Relaxed surfaces of C3Zr2Hf4O6Rb2 (P21/c)

Miller indices refer to the conventional cell with roughly a = 9.6 Å, b = 9.7 Å, c = 5.6 Å, beta = 102.0°. A slab's termination, or an adsorbate's site, needn't be the most stable one. Unless it was free, the lattice is the bulk crystal's, which may come from another functional.

A (100) slab (6 C, 8 Hf, 12 O, 4 Rb and 4 Zr atoms), relaxed in RPBE:
34
Lattice="5.6806 0 0 0 9.8294 0 0 0 25.4595" pbc="T T F"
Rb 2.624 4.919 7.946
Rb 5.464 9.825 7.946
O 1.676 0 10.271
O 4.502 1.646 10.279
O 1.661 3.268 10.279
O 4.516 4.915 10.271
O 1.662 6.561 10.279
O 4.502 8.183 10.279
Hf 2.616 1.639 11.346
Hf 5.456 3.275 11.346
Hf 5.456 6.554 11.346
Hf 2.616 8.19 11.346
Zr 5.454 0 11.43
Zr 2.614 4.915 11.43
C 3.562 0 12.73
C 0.721 1.655 12.73
C 3.562 3.26 12.73
C 0.721 4.915 12.73
C 3.562 6.57 12.73
C 0.721 8.175 12.73
Zr 1.669 0 14.029
Zr 4.51 4.915 14.029
Hf 4.508 1.639 14.114
Hf 1.668 3.276 14.114
Hf 1.668 6.554 14.114
Hf 4.508 8.19 14.114
O 5.448 0 15.188
O 2.622 1.646 15.181
O 5.462 3.269 15.181
O 2.608 4.915 15.188
O 5.462 6.561 15.181
O 2.622 8.183 15.181
Rb 1.66 0.004 17.513
Rb 4.5 4.911 17.513

A (100) slab with CO added as an adsorbate (13 C, 16 Hf, 25 O, 8 Rb and 8 Zr atoms), relaxed in RPBE with the first 40 atoms held:
70
Lattice="5.6806 9.8294 0 -5.6806 9.8294 0 0 0 25.4595" pbc="T T F"
Rb 2.624 4.919 6.696
Rb -0.217 9.825 6.696
Rb 5.464 9.825 6.696
Rb 2.624 14.748 6.696
O 1.661 3.268 9.029
O -1.165 4.915 9.021
O 1.662 6.561 9.029
O -1.179 8.183 9.029
O 4.502 8.183 9.029
O -4.005 9.829 9.021
O 1.676 9.829 9.021
O -1.179 11.476 9.029
O 4.502 11.476 9.029
O 1.661 13.098 9.029
O -1.165 14.744 9.021
O 1.662 16.39 9.029
Hf -0.225 3.275 10.096
Hf -0.225 6.554 10.096
Hf -3.065 8.19 10.096
Hf 2.616 8.19 10.096
Hf -3.065 11.469 10.096
Hf 2.616 11.469 10.096
Hf -0.225 13.105 10.096
Hf -0.225 16.383 10.096
Zr 2.614 4.915 10.18
Zr -0.226 9.829 10.18
Zr 5.454 9.829 10.18
Zr 2.614 14.744 10.18
C 0.721 1.655 11.48
C 0.721 4.915 11.48
C -2.119 6.57 11.48
C 3.562 6.57 11.48
C 0.721 8.175 11.48
C -2.119 9.829 11.48
C 3.562 9.829 11.48
C 0.721 11.484 11.48
C -2.119 13.089 11.48
C 3.562 13.089 11.48
C 0.721 14.744 11.48
C 0.721 18.004 11.48
Zr -1.17 4.915 12.78
Zr -4.012 9.828 12.781
Zr 1.672 9.828 12.781
Zr -1.17 14.747 12.781
Hf 1.667 3.275 12.862
Hf 1.668 6.554 12.866
Hf -1.172 8.19 12.862
Hf 4.508 8.19 12.869
Hf -1.172 11.469 12.859
Hf 4.508 11.468 12.865
Hf 1.668 13.105 12.862
Hf 1.668 16.384 12.866
O -0.219 3.268 13.93
O 2.606 4.912 13.938
O -0.22 6.561 13.93
O -3.058 8.184 13.931
O 2.618 8.185 13.927
O -0.237 9.83 13.938
O 5.449 9.831 13.935
O -3.058 11.478 13.932
O 2.619 11.477 13.931
O -0.219 13.095 13.932
O 2.606 14.743 13.937
O -0.219 16.388 13.927
Rb -1.187 4.91 16.27
Rb -3.916 9.884 16.273
Rb 1.553 9.918 16.275
Rb -1.209 14.588 16.275
C -1.202 11.491 18.429
O -1.199 11.467 19.591

A (100) slab (12 C, 16 Hf, 24 O, 8 Rb and 8 Zr atoms), relaxed in RPBE with the first 40 atoms held:
68
Lattice="5.6806 9.8294 0 -5.6806 9.8294 0 0 0 25.4595" pbc="T T F"
Rb 2.624 4.919 6.696
Rb -0.217 9.825 6.696
Rb 5.464 9.825 6.696
Rb 2.624 14.748 6.696
O 1.661 3.268 9.029
O -1.165 4.915 9.021
O 1.662 6.561 9.029
O -1.179 8.183 9.029
O 4.502 8.183 9.029
O -4.005 9.829 9.021
O 1.676 9.829 9.021
O -1.179 11.476 9.029
O 4.502 11.476 9.029
O 1.661 13.098 9.029
O -1.165 14.744 9.021
O 1.662 16.39 9.029
Hf -0.225 3.275 10.096
Hf -0.225 6.554 10.096
Hf -3.065 8.19 10.096
Hf 2.616 8.19 10.096
Hf -3.065 11.469 10.096
Hf 2.616 11.469 10.096
Hf -0.225 13.105 10.096
Hf -0.225 16.383 10.096
Zr 2.614 4.915 10.18
Zr -0.226 9.829 10.18
Zr 5.454 9.829 10.18
Zr 2.614 14.744 10.18
C 0.721 1.655 11.48
C 0.721 4.915 11.48
C -2.119 6.57 11.48
C 3.562 6.57 11.48
C 0.721 8.175 11.48
C -2.119 9.829 11.48
C 3.562 9.829 11.48
C 0.721 11.484 11.48
C -2.119 13.089 11.48
C 3.562 13.089 11.48
C 0.721 14.744 11.48
C 0.721 18.004 11.48
Zr -1.17 4.914 12.78
Zr -4.011 9.829 12.78
Zr 1.673 9.827 12.782
Zr -1.17 14.747 12.781
Hf 1.668 3.275 12.863
Hf 1.668 6.554 12.866
Hf -1.172 8.19 12.863
Hf 4.508 8.19 12.868
Hf -1.173 11.469 12.86
Hf 4.508 11.469 12.865
Hf 1.668 13.105 12.862
Hf 1.668 16.383 12.865
O -0.22 3.268 13.93
O 2.606 4.912 13.938
O -0.22 6.561 13.93
O -3.059 8.184 13.931
O 2.619 8.185 13.926
O -0.237 9.831 13.938
O 5.449 9.83 13.937
O -3.059 11.477 13.932
O 2.618 11.478 13.931
O -0.218 13.094 13.932
O 2.607 14.744 13.937
O -0.219 16.388 13.928
Rb -1.169 4.931 16.269
Rb -3.992 9.85 16.268
Rb 1.533 9.963 16.277
Rb -1.197 14.602 16.275
